Relaxed structures from a DFT study of the reaction O-Hf(NEtMe)3* + O → O-Hf(NEtMe)2(NMeCHMe)* + OH (hydrogen abstraction by a radical; following O-H* + Hf(NEtMe)4 → O-Hf(NEtMe)3* + HNEtMe; the grafted Hf is bonded to one O and one OH of the surface) on α-cristobalite SiO2(101) with 4.9 single silanols per nm²

They can include metastable forms and reference structures, such as a clean host or a free molecule. Learned potentials proposed many of the starting structures, and made any amorphous part.

A slab (C9H38HfN3O64Si32, net moment 1 μB), relaxed in r2SCAN+rVV10 with the first 40 atoms held:
147
Lattice="12.8567 0 0 -2.0524 12.6918 0 0 0 27.5" pbc="T T F"
H 7.08 2.814 6
H 3.353 5.987 6
H -0.375 9.16 6
H 8.755 12.333 6
H 1.73 0.184 6.474
H 10.859 3.357 6.474
H 7.132 6.53 6.474
H 3.405 9.703 6.474
O 5.86 1.102 7.332
O 2.133 4.275 7.332
O 11.262 7.448 7.332
O 7.535 10.621 7.332
Si 6.589 2.542 7.355
Si 2.862 5.715 7.355
Si -0.866 8.888 7.355
Si 8.264 12.061 7.355
Si 2.254 0.295 7.843
O 9.267 0.518 7.773
Si 11.383 3.467 7.843
O 5.539 3.691 7.773
Si 7.656 6.64 7.843
O 1.812 6.864 7.773
Si 3.929 9.813 7.843
O 10.941 10.037 7.773
O 0 2.816 7.898
O 9.129 5.989 7.898
O 5.402 9.162 7.898
O 1.675 12.335 7.898
Si 5.232 0.017 8.345
O 2.383 1.84 8.29
Si 1.505 3.19 8.345
O 11.512 5.013 8.29
Si 10.634 6.363 8.345
O 7.785 8.186 8.29
Si 6.907 9.536 8.345
O 4.058 11.358 8.29
O 7.806 2.577 8.414
O 4.078 5.75 8.414
O 0.351 8.923 8.414
O 9.481 12.096 8.414
Si 1.651 8.062 8.849
Si 9.105 1.72 8.851
O 10.407 2.675 8.865
Si 5.379 4.892 8.851
O 6.68 5.85 8.863
O 2.951 9.021 8.863
Si 10.781 11.238 8.855
O -0.776 12.195 8.863
O 5.235 0.696 9.808
O 1.522 3.815 9.83
O 10.66 7 9.826
O 6.907 10.184 9.827
O 8.913 1.142 10.35
O 5.205 4.317 10.349
O 1.472 7.44 10.328
O 10.59 10.668 10.355
Si 4.544 0.451 11.243
O 9.204 5.341 11.248
O 1.72 11.722 11.173
O 0.058 2.179 11.281
Si 0.862 3.587 11.281
Si 9.993 6.756 11.269
O 5.48 8.515 11.256
Si 6.265 9.928 11.281
O 3.552 1.658 11.63
O -0.151 4.809 11.595
O 8.976 7.966 11.602
O 5.236 11.114 11.673
Si 9.404 1.353 11.879
Si 5.676 4.533 11.883
Si 1.945 7.694 11.856
Si 11.09 10.866 11.886
O 10.865 0.727 12.126
O 7.144 3.914 12.146
O 3.413 7.082 12.143
O 2.076 9.27 12.141
O -0.295 10.256 12.108
O 5.741 0.463 12.341
O 9.522 2.916 12.26
O 5.807 6.101 12.251
Si 1.262 10.657 12.32
O -1.665 12.431 12.276
Si 12.41 1.115 12.4
O 2.013 3.619 12.41
Si 8.691 4.294 12.38
O 11.146 6.776 12.404
Si 4.958 7.465 12.383
O 7.441 9.958 12.392
Si -0.373 5.928 12.745
Si 8.762 9.091 12.747
Si 4.997 12.308 12.729
O 8.339 0.578 12.831
Si 3.342 2.775 12.803
O 4.62 3.776 12.834
O 0.886 6.942 12.824
O 10.039 10.077 12.839
O 1.627 11.3 13.729
O -0.257 1.774 13.875
O 8.921 4.966 13.85
O 5.178 8.133 13.856
O 3.049 2.12 14.235
H 9.83 4.929 14.179
O -0.699 5.209 14.171
H 6.091 8.124 14.175
O 8.406 8.375 14.169
O 4.595 11.702 14.215
H 6.163 1.834 14.259
H -0.275 4.36 14.342
H 8.785 7.504 14.329
H 0.541 1.537 14.371
H 4.993 10.872 14.503
H -0.471 12.274 14.647
H 2.581 8.725 14.738
H 3.756 1.753 14.854
C 6.071 1.946 15.338
H 5.861 3.007 15.523
Hf 2.428 11.808 15.459
H 10.143 12.152 15.533
C 2.197 8.561 15.748
C -0.598 12.118 15.712
H 7.044 1.714 15.792
H 1.232 9.071 15.84
N 5.004 1.099 15.866
H 2.021 7.491 15.861
H 10.746 10.658 16.244
C 10.902 11.749 16.205
N 0.564 11.809 16.39
N 3.434 10.49 16.641
H 4.139 8.515 16.664
C 3.192 9.066 16.777
H 3.798 3.379 16.851
H 2.645 2.052 17.015
H 10.691 12.131 17.208
C 4.7 1.45 17.265
C 3.575 2.466 17.408
H 5.429 10.439 17.36
H 4.659 12.031 17.394
C 4.476 10.961 17.534
H 5.616 1.823 17.743
H 4.425 0.549 17.83
H 2.827 8.843 17.794
C 0.407 11.483 17.801
H -0.314 10.674 17.955
H 1.364 11.159 18.213
H 0.061 12.351 18.38
H 3.424 2.733 18.456
H 4.212 10.804 18.591

A slab (C9H38HfN3O64Si32, net moment 1 μB), relaxed in r2SCAN+rVV10 with the first 40 atoms held:
147
Lattice="12.8567 0 0 -2.0524 12.6918 0 0 0 27.5" pbc="T T F"
H 7.08 2.814 6
H 3.353 5.987 6
H -0.375 9.16 6
H 8.755 12.333 6
H 1.73 0.184 6.474
H 10.859 3.357 6.474
H 7.132 6.53 6.474
H 3.405 9.703 6.474
O 5.86 1.102 7.332
O 2.133 4.275 7.332
O 11.262 7.448 7.332
O 7.535 10.621 7.332
Si 6.589 2.542 7.355
Si 2.862 5.715 7.355
Si -0.866 8.888 7.355
Si 8.264 12.061 7.355
Si 2.254 0.295 7.843
O 9.267 0.518 7.773
Si 11.383 3.467 7.843
O 5.539 3.691 7.773
Si 7.656 6.64 7.843
O 1.812 6.864 7.773
Si 3.929 9.813 7.843
O 10.941 10.037 7.773
O 0 2.816 7.898
O 9.129 5.989 7.898
O 5.402 9.162 7.898
O 1.675 12.335 7.898
Si 5.232 0.017 8.345
O 2.383 1.84 8.29
Si 1.505 3.19 8.345
O 11.512 5.013 8.29
Si 10.634 6.363 8.345
O 7.785 8.186 8.29
Si 6.907 9.536 8.345
O 4.058 11.358 8.29
O 7.806 2.577 8.414
O 4.078 5.75 8.414
O 0.351 8.923 8.414
O 9.481 12.096 8.414
Si 9.107 1.72 8.852
O 10.407 2.677 8.864
Si 5.378 4.892 8.852
O 6.68 5.849 8.863
Si 1.65 8.063 8.851
O 2.952 9.021 8.863
Si 10.781 11.238 8.853
O -0.776 12.196 8.863
O 5.222 0.68 9.815
O 1.521 3.828 9.825
O 10.656 7 9.825
O 6.911 10.185 9.826
O 1.464 7.457 10.336
O 10.594 10.66 10.349
O 8.933 1.143 10.355
O 5.2 4.318 10.351
O 9.193 5.341 11.243
O 5.464 8.515 11.231
O 1.705 11.722 11.223
Si 4.538 0.445 11.257
O 0.064 2.174 11.257
Si 0.852 3.592 11.268
Si 9.981 6.757 11.264
Si 6.254 9.925 11.271
O 3.554 1.664 11.635
O -0.168 4.806 11.59
O 8.959 7.963 11.592
O 5.229 11.118 11.652
Si 9.406 1.36 11.89
Si 5.664 4.539 11.887
Si 1.934 7.701 11.867
Si 11.08 10.863 11.883
O 3.403 7.086 12.138
O -0.311 10.247 12.13
O 10.87 0.752 12.171
O 7.132 3.92 12.156
O 2.061 9.272 12.184
O 5.741 0.459 12.347
O 9.509 2.924 12.267
O 5.795 6.107 12.25
O -1.668 12.43 12.26
Si 12.425 1.122 12.394
O 1.999 3.623 12.402
Si 8.679 4.303 12.383
O 11.134 6.78 12.399
Si 4.948 7.474 12.371
O 7.418 9.948 12.394
Si 1.241 10.657 12.371
Si -0.388 5.927 12.74
Si 8.744 9.086 12.74
Si 4.999 12.3 12.722
O 8.338 0.574 12.828
Si 3.329 2.782 12.801
O 4.606 3.783 12.841
O 0.875 6.933 12.825
O 10.014 10.08 12.82
O 8.912 4.982 13.848
O 5.171 8.161 13.832
O 1.574 11.291 13.794
O -0.187 1.786 13.862
H 6.115 1.742 14.245
H 0.729 1.775 14.18
O 3.005 2.128 14.23
H 9.823 4.949 14.174
O -0.726 5.207 14.163
H 6.072 8.127 14.18
O 8.404 8.368 14.163
O 4.613 11.674 14.203
H -0.307 4.358 14.34
H 8.783 7.497 14.322
H 4.998 10.826 14.456
H 2.621 8.685 14.776
H 3.712 1.746 14.863
H -1.081 10.371 15.044
H 1.835 0.023 15.166
C 6.033 1.888 15.32
H 10.484 11.561 15.264
H 5.894 2.964 15.473
Hf 2.445 11.775 15.512
C -1.501 11.102 15.738
H 6.99 1.608 15.781
C 2.507 8.41 15.835
N 4.909 1.127 15.876
H 2.61 7.327 15.893
H 1.476 8.668 16.117
C -0.462 12.163 16.08
N 3.589 10.462 16.626
H 11.008 10.57 16.625
N 0.778 11.63 16.639
H 4.187 3.668 16.719
C 3.512 9.099 16.68
H 1.157 0.207 16.777
H 2.764 2.642 16.907
C 4.63 1.6 17.248
H 5.604 10.713 17.24
C 3.759 2.851 17.304
H 4.189 8.559 17.332
H 4.602 12.167 17.337
C 4.597 11.081 17.477
H 4.133 0.805 17.811
H 5.586 1.796 17.756
H -0.093 10.241 17.993
C 0.61 11.084 17.969
H 3.654 3.195 18.335
H 1.566 10.722 18.349
H 4.404 10.881 18.537
H 0.227 11.845 18.668

A slab (C9H38HfN3O64Si32, net moment 1 μB), relaxed in r2SCAN+rVV10 with the first 40 atoms held:
147
Lattice="12.8567 0 0 -2.0524 12.6918 0 0 0 27.5" pbc="T T F"
H 7.08 2.814 6
H 3.353 5.987 6
H -0.375 9.16 6
H 8.755 12.333 6
H 1.73 0.184 6.474
H 10.859 3.357 6.474
H 7.132 6.53 6.474
H 3.405 9.703 6.474
O 5.86 1.102 7.332
O 2.133 4.275 7.332
O 11.262 7.448 7.332
O 7.535 10.621 7.332
Si 6.589 2.542 7.355
Si 2.862 5.715 7.355
Si -0.866 8.888 7.355
Si 8.264 12.061 7.355
Si 2.254 0.295 7.843
O 9.267 0.518 7.773
Si 11.383 3.467 7.843
O 5.539 3.691 7.773
Si 7.656 6.64 7.843
O 1.812 6.864 7.773
Si 3.929 9.813 7.843
O 10.941 10.037 7.773
O 0 2.816 7.898
O 9.129 5.989 7.898
O 5.402 9.162 7.898
O 1.675 12.335 7.898
Si 5.232 0.017 8.345
O 2.383 1.84 8.29
Si 1.505 3.19 8.345
O 11.512 5.013 8.29
Si 10.634 6.363 8.345
O 7.785 8.186 8.29
Si 6.907 9.536 8.345
O 4.058 11.358 8.29
O 7.806 2.577 8.414
O 4.078 5.75 8.414
O 0.351 8.923 8.414
O 9.481 12.096 8.414
Si 1.651 8.062 8.85
Si 9.106 1.72 8.851
O 10.407 2.676 8.864
Si 5.379 4.892 8.851
O 6.68 5.85 8.863
O 2.952 9.021 8.863
Si 10.78 11.238 8.854
O -0.776 12.195 8.863
O 5.229 0.693 9.809
O 1.524 3.824 9.826
O 10.658 7 9.826
O 6.906 10.183 9.827
O 5.201 4.315 10.349
O 1.471 7.445 10.331
O 8.927 1.143 10.353
O 10.586 10.665 10.353
Si 4.542 0.447 11.247
O 9.193 5.347 11.246
O 1.72 11.718 11.186
O 0.064 2.174 11.258
Si 0.858 3.589 11.271
Si 9.987 6.759 11.267
O 5.475 8.517 11.255
Si 6.262 9.929 11.28
O 3.549 1.654 11.636
O -0.16 4.804 11.591
O 8.973 7.971 11.599
O 5.236 11.119 11.667
Si 9.409 1.361 11.885
Si 5.669 4.533 11.885
Si 1.941 7.695 11.861
Si 11.087 10.864 11.884
O 3.409 7.084 12.147
O -0.301 10.249 12.103
O 10.872 0.746 12.154
O 7.137 3.914 12.15
O 5.8 6.101 12.249
O 2.07 9.269 12.158
O 5.743 0.466 12.34
O 9.518 2.926 12.261
Si 1.252 10.655 12.334
O -1.662 12.431 12.264
Si 12.425 1.12 12.392
O 2.005 3.619 12.405
Si 8.682 4.301 12.381
O 11.14 6.775 12.402
Si 4.954 7.467 12.383
O 7.435 9.96 12.393
Si -0.38 5.925 12.741
Si 8.757 9.094 12.746
Si 5 12.312 12.725
O 8.342 0.582 12.83
Si 3.333 2.775 12.803
O 4.611 3.775 12.836
O 0.881 6.934 12.822
O 10.032 10.082 12.837
O 1.6 11.301 13.746
O 8.913 4.975 13.849
O -0.203 1.786 13.861
O 5.18 8.134 13.855
O 3.017 2.126 14.236
H 9.822 4.94 14.177
O -0.708 5.203 14.166
H 6.095 8.127 14.17
O 8.399 8.374 14.165
O 4.601 11.705 14.211
H 0.678 1.675 14.25
H 6.115 1.818 14.251
H -0.295 4.348 14.331
H 8.781 7.505 14.327
H 5.002 10.878 14.505
H 2.614 8.704 14.731
H -0.488 12.243 14.779
H 3.714 1.732 14.854
C 6.029 1.933 15.33
H 5.813 2.993 15.513
Hf 2.451 11.768 15.47
C 2.255 8.528 15.748
H 7.007 1.709 15.778
C -0.551 12.068 15.845
H 10.239 12.528 15.836
N 4.968 1.081 15.869
H 2.09 7.456 15.855
H 1.29 9.029 15.869
N 0.629 11.725 16.468
H 4.219 8.485 16.62
N 3.501 10.457 16.621
C -1.843 12.261 16.555
H 3.734 3.349 16.848
C 3.272 9.03 16.758
H 2.61 2 17.041
H 10.673 11.364 17.087
H 0.246 0.373 17.306
C 4.68 1.444 17.271
H 5.506 10.435 17.317
C 3.537 2.438 17.417
H 4.709 12.014 17.364
C 4.546 10.941 17.504
H 5.595 1.847 17.726
H 2.931 8.802 17.782
H 4.435 0.545 17.851
C 0.518 11.347 17.87
H -0.18 10.514 18.007
H 1.493 11.032 18.243
H 3.393 2.713 18.464
H 0.167 12.179 18.493
H 4.297 10.778 18.563

A slab (C9H38HfN3O64Si32, net moment 1 μB), relaxed in r2SCAN+rVV10 with the first 40 atoms held:
147
Lattice="12.8567 0 0 -2.0524 12.6918 0 0 0 25" pbc="T T F"
H 7.08 2.814 6
H 3.353 5.987 6
H -0.375 9.16 6
H 8.755 12.333 6
H 1.73 0.184 6.474
H 10.859 3.357 6.474
H 7.132 6.53 6.474
H 3.405 9.703 6.474
O 5.86 1.102 7.332
O 2.133 4.275 7.332
O 11.262 7.448 7.332
O 7.535 10.621 7.332
Si 6.589 2.542 7.355
Si 2.862 5.715 7.355
Si -0.866 8.888 7.355
Si 8.264 12.061 7.355
Si 2.254 0.295 7.843
O 9.267 0.518 7.774
Si 11.383 3.467 7.843
O 5.539 3.691 7.774
Si 7.656 6.64 7.843
O 1.812 6.864 7.774
Si 3.929 9.813 7.843
O 10.941 10.037 7.774
O 0 2.816 7.898
O 9.129 5.989 7.898
O 5.402 9.162 7.898
O 1.675 12.335 7.898
Si 5.232 0.017 8.345
O 2.383 1.84 8.29
Si 1.505 3.19 8.345
O 11.512 5.013 8.29
Si 10.634 6.363 8.345
O 7.785 8.186 8.29
Si 6.907 9.536 8.345
O 4.058 11.358 8.29
O 7.806 2.577 8.414
O 4.078 5.75 8.414
O 0.351 8.923 8.414
O 9.481 12.096 8.414
Si 1.651 8.062 8.849
Si 9.105 1.72 8.851
O 10.407 2.675 8.865
Si 5.379 4.892 8.851
O 6.68 5.85 8.863
O 2.951 9.021 8.863
Si 10.781 11.238 8.855
O -0.776 12.195 8.863
O 5.235 0.696 9.808
O 1.522 3.815 9.83
O 10.66 7 9.826
O 6.907 10.184 9.827
O 8.913 1.142 10.35
O 5.205 4.317 10.349
O 1.472 7.44 10.328
O 10.59 10.668 10.355
Si 4.544 0.451 11.243
O 9.205 5.341 11.248
O 1.72 11.722 11.173
O 0.058 2.179 11.281
Si 0.862 3.587 11.281
Si 9.993 6.756 11.269
O 5.48 8.515 11.256
Si 6.265 9.928 11.281
O 3.552 1.658 11.63
O -0.151 4.809 11.595
O 8.976 7.966 11.602
O 5.236 11.114 11.673
Si 9.404 1.353 11.879
Si 5.676 4.534 11.883
Si 1.945 7.694 11.856
Si 11.09 10.866 11.886
O 10.865 0.727 12.126
O 7.144 3.914 12.146
O 3.413 7.082 12.143
O 2.076 9.271 12.142
O -0.295 10.256 12.108
O 5.741 0.463 12.341
O 9.522 2.916 12.26
O 5.807 6.101 12.251
Si 1.262 10.657 12.321
O -1.665 12.431 12.276
Si 12.41 1.115 12.4
O 2.013 3.619 12.41
Si 8.691 4.294 12.381
O 11.147 6.776 12.404
Si 4.958 7.465 12.383
O 7.442 9.958 12.392
Si -0.373 5.928 12.745
Si 8.762 9.091 12.747
Si 4.997 12.308 12.729
O 8.339 0.578 12.831
Si 3.342 2.775 12.803
O 4.62 3.776 12.834
O 0.886 6.942 12.824
O 10.039 10.077 12.839
O 1.627 11.301 13.73
O -0.257 1.774 13.875
O 8.921 4.966 13.85
O 5.178 8.133 13.856
O 3.049 2.12 14.236
H 9.83 4.929 14.179
O -0.699 5.209 14.171
H 6.091 8.124 14.175
O 8.406 8.375 14.169
O 4.595 11.702 14.215
H 6.164 1.835 14.258
H -0.275 4.36 14.342
H 8.785 7.504 14.33
H 0.542 1.538 14.371
H 4.992 10.871 14.503
H -0.471 12.274 14.648
H 2.579 8.725 14.739
H 3.757 1.754 14.854
C 6.072 1.946 15.337
H 5.863 3.008 15.522
Hf 2.428 11.808 15.459
H 10.143 12.153 15.534
C 2.195 8.562 15.748
C -0.598 12.119 15.713
H 7.046 1.714 15.79
H 1.231 9.072 15.841
N 5.005 1.099 15.865
H 2.019 7.492 15.863
H 10.747 10.659 16.246
C 10.902 11.75 16.206
N 0.564 11.81 16.391
N 3.434 10.49 16.641
H 4.137 8.515 16.664
C 3.191 9.066 16.778
H 3.801 3.38 16.851
H 2.647 2.054 17.015
H 10.692 12.132 17.209
C 4.702 1.451 17.265
C 3.578 2.467 17.408
H 5.43 10.438 17.357
H 4.661 12.031 17.392
C 4.477 10.961 17.533
H 5.618 1.823 17.742
H 4.426 0.549 17.83
H 2.826 8.844 17.795
C 0.408 11.485 17.802
H -0.313 10.675 17.957
H 1.365 11.162 18.213
H 0.062 12.353 18.38
H 3.427 2.734 18.457
H 4.215 10.804 18.59

A slab (C9H38HfN3O64Si32, net moment 1 μB), relaxed in r2SCAN+rVV10 with the first 40 atoms held:
147
Lattice="12.8567 0 0 -2.0524 12.6918 0 0 0 25" pbc="T T F"
H 7.08 2.814 6
H 3.353 5.987 6
H -0.375 9.16 6
H 8.755 12.333 6
H 1.73 0.184 6.474
H 10.859 3.357 6.474
H 7.132 6.53 6.474
H 3.405 9.703 6.474
O 5.86 1.102 7.332
O 2.133 4.275 7.332
O 11.262 7.448 7.332
O 7.535 10.621 7.332
Si 6.589 2.542 7.355
Si 2.862 5.715 7.355
Si -0.866 8.888 7.355
Si 8.264 12.061 7.355
Si 2.254 0.295 7.843
O 9.267 0.518 7.774
Si 11.383 3.467 7.843
O 5.539 3.691 7.774
Si 7.656 6.64 7.843
O 1.812 6.864 7.774
Si 3.929 9.813 7.843
O 10.941 10.037 7.774
O 0 2.816 7.898
O 9.129 5.989 7.898
O 5.402 9.162 7.898
O 1.675 12.335 7.898
Si 5.232 0.017 8.345
O 2.383 1.84 8.29
Si 1.505 3.19 8.345
O 11.512 5.013 8.29
Si 10.634 6.363 8.345
O 7.785 8.186 8.29
Si 6.907 9.536 8.345
O 4.058 11.358 8.29
O 7.806 2.577 8.414
O 4.078 5.75 8.414
O 0.351 8.923 8.414
O 9.481 12.096 8.414
Si 1.651 8.062 8.85
Si 9.106 1.72 8.851
O 10.407 2.676 8.864
Si 5.379 4.892 8.851
O 6.68 5.85 8.863
O 2.952 9.021 8.863
Si 10.78 11.238 8.854
O -0.776 12.195 8.863
O 5.229 0.693 9.809
O 1.524 3.824 9.826
O 10.658 7 9.826
O 6.906 10.183 9.827
O 5.201 4.315 10.349
O 1.471 7.445 10.331
O 8.927 1.143 10.353
O 10.586 10.665 10.353
Si 4.542 0.447 11.247
O 9.193 5.347 11.246
O 1.72 11.718 11.186
O 0.064 2.174 11.258
Si 0.858 3.589 11.271
Si 9.987 6.759 11.267
O 5.475 8.517 11.255
Si 6.262 9.929 11.28
O 3.549 1.654 11.636
O -0.16 4.804 11.591
O 8.973 7.971 11.599
O 5.236 11.119 11.667
Si 9.409 1.361 11.885
Si 5.669 4.533 11.885
Si 1.941 7.695 11.861
Si 11.087 10.864 11.884
O 3.409 7.084 12.147
O -0.301 10.249 12.103
O 10.872 0.746 12.154
O 7.137 3.914 12.15
O 5.8 6.1 12.249
O 2.07 9.269 12.158
O 5.743 0.465 12.34
O 9.518 2.925 12.261
Si 1.252 10.655 12.334
O -1.662 12.431 12.264
Si 12.425 1.12 12.392
O 2.005 3.618 12.405
Si 8.682 4.301 12.381
O 11.14 6.775 12.402
Si 4.954 7.467 12.383
O 7.435 9.96 12.393
Si -0.38 5.925 12.741
Si 8.757 9.095 12.746
Si 5 12.312 12.725
O 8.342 0.582 12.83
Si 3.333 2.775 12.803
O 4.611 3.775 12.836
O 0.881 6.934 12.822
O 10.032 10.082 12.837
O 1.6 11.301 13.746
O 8.913 4.974 13.85
O -0.203 1.786 13.861
O 5.18 8.134 13.855
O 3.018 2.126 14.236
H 9.822 4.939 14.177
O -0.708 5.203 14.166
H 6.095 8.127 14.17
O 8.399 8.375 14.166
O 4.601 11.704 14.211
H 0.677 1.674 14.251
H 6.115 1.818 14.251
H -0.295 4.348 14.331
H 8.782 7.506 14.329
H 5.001 10.877 14.504
H 2.614 8.704 14.731
H -0.488 12.242 14.777
H 3.714 1.732 14.854
C 6.03 1.933 15.33
H 5.815 2.993 15.513
Hf 2.45 11.768 15.469
C 2.254 8.529 15.747
H 7.008 1.709 15.778
C -0.552 12.067 15.843
H 10.237 12.521 15.832
N 4.969 1.081 15.869
H 2.088 7.456 15.854
H 1.288 9.03 15.867
N 0.628 11.725 16.467
H 4.216 8.484 16.621
N 3.5 10.456 16.621
C -1.844 12.261 16.552
H 3.739 3.351 16.848
C 3.27 9.03 16.758
H 2.612 2.005 17.04
H 10.675 11.367 17.09
H 0.243 0.378 17.298
C 4.681 1.444 17.271
H 5.504 10.434 17.318
C 3.54 2.44 17.417
H 4.708 12.013 17.365
C 4.544 10.94 17.504
H 5.596 1.844 17.727
H 2.928 8.802 17.781
H 4.433 0.545 17.85
C 0.517 11.348 17.869
H -0.181 10.514 18.006
H 1.492 11.034 18.243
H 3.396 2.716 18.464
H 0.163 12.18 18.491
H 4.294 10.777 18.564

A slab (C9H38HfN3O64Si32, net moment 1 μB), relaxed in r2SCAN+rVV10 with the first 40 atoms held:
147
Lattice="12.8567 0 0 -2.0524 12.6918 0 0 0 25" pbc="T T F"
H 7.08 2.814 6
H 3.353 5.987 6
H -0.375 9.16 6
H 8.755 12.333 6
H 1.73 0.184 6.474
H 10.859 3.357 6.474
H 7.132 6.53 6.474
H 3.405 9.703 6.474
O 5.86 1.102 7.332
O 2.133 4.275 7.332
O 11.262 7.448 7.332
O 7.535 10.621 7.332
Si 6.589 2.542 7.355
Si 2.862 5.715 7.355
Si -0.866 8.888 7.355
Si 8.264 12.061 7.355
Si 2.254 0.295 7.843
O 9.267 0.518 7.774
Si 11.383 3.467 7.843
O 5.539 3.691 7.774
Si 7.656 6.64 7.843
O 1.812 6.864 7.774
Si 3.929 9.813 7.843
O 10.941 10.037 7.774
O 0 2.816 7.898
O 9.129 5.989 7.898
O 5.402 9.162 7.898
O 1.675 12.335 7.898
Si 5.232 0.017 8.345
O 2.383 1.84 8.29
Si 1.505 3.19 8.345
O 11.512 5.013 8.29
Si 10.634 6.363 8.345
O 7.785 8.186 8.29
Si 6.907 9.536 8.345
O 4.058 11.358 8.29
O 7.806 2.577 8.414
O 4.078 5.75 8.414
O 0.351 8.923 8.414
O 9.481 12.096 8.414
Si 1.651 8.062 8.849
Si 9.105 1.72 8.85
O 10.407 2.675 8.865
Si 5.379 4.892 8.851
O 6.68 5.85 8.863
O 2.951 9.021 8.863
Si 10.781 11.238 8.855
O -0.776 12.195 8.863
O 5.236 0.696 9.807
O 1.522 3.816 9.83
O 10.66 7 9.826
O 6.906 10.184 9.828
O 8.911 1.142 10.349
O 5.205 4.316 10.349
O 1.472 7.439 10.328
O 10.591 10.67 10.356
Si 4.544 0.451 11.243
O 9.205 5.341 11.248
O 1.72 11.723 11.171
O 0.059 2.178 11.28
Si 0.863 3.586 11.28
Si 9.994 6.756 11.269
O 5.481 8.515 11.257
Si 6.266 9.928 11.282
O 3.553 1.659 11.629
O -0.15 4.808 11.595
O 8.977 7.965 11.603
O 5.237 11.114 11.675
Si 9.404 1.352 11.878
Si 5.677 4.532 11.882
Si 1.946 7.694 11.856
Si 11.091 10.868 11.888
O 10.865 0.726 12.121
O 7.145 3.913 12.145
O 3.413 7.082 12.144
O 2.076 9.27 12.14
O -0.294 10.258 12.11
O 5.808 6.1 12.249
O 5.741 0.463 12.341
O 9.524 2.916 12.259
Si 1.263 10.657 12.32
O -1.665 12.432 12.281
Si 12.408 1.116 12.399
O 2.013 3.619 12.41
Si 8.692 4.294 12.38
O 11.148 6.776 12.403
Si 4.959 7.464 12.383
O 7.442 9.958 12.392
Si -0.372 5.927 12.745
Si 8.762 9.092 12.748
Si 4.997 12.309 12.729
O 8.34 0.578 12.831
Si 3.343 2.775 12.803
O 4.621 3.775 12.834
O 0.887 6.941 12.824
O 10.04 10.077 12.839
O 1.633 11.301 13.727
O -0.263 1.779 13.873
O 8.921 4.964 13.85
O 5.179 8.129 13.857
O 3.051 2.119 14.235
H 9.83 4.928 14.179
O -0.698 5.207 14.17
H 6.093 8.121 14.174
O 8.408 8.376 14.17
O 4.595 11.707 14.217
H 6.167 1.827 14.261
H -0.282 4.353 14.336
H 8.787 7.505 14.331
H 0.532 1.544 14.374
H 5.001 10.884 14.515
H -0.45 12.327 14.645
H 2.612 8.731 14.732
H 3.759 1.755 14.856
C 6.075 1.942 15.34
H 5.874 3.005 15.522
Hf 2.427 11.811 15.459
H 10.15 12.149 15.492
C 2.217 8.562 15.736
C -0.594 12.133 15.702
H 7.046 1.702 15.795
H 2.048 7.49 15.845
H 1.247 9.063 15.818
N 5 1.104 15.869
H 10.762 10.631 16.142
C 10.903 11.725 16.157
N 0.561 11.808 16.385
N 3.43 10.498 16.648
H 4.146 8.527 16.68
H 3.9 3.441 16.83
C 3.194 9.071 16.78
H 2.676 2.18 17.002
H 10.673 12.058 17.173
C 4.696 1.47 17.265
C 3.627 2.547 17.394
H 5.41 10.459 17.405
H 4.63 12.047 17.421
C 4.451 10.976 17.56
H 4.363 0.585 17.821
H 5.625 1.794 17.755
H 2.817 8.846 17.792
C 0.391 11.456 17.787
H -0.316 10.629 17.917
H 1.348 11.143 18.207
H 3.488 2.832 18.439
H 0.019 12.305 18.376
H 4.168 10.82 18.612
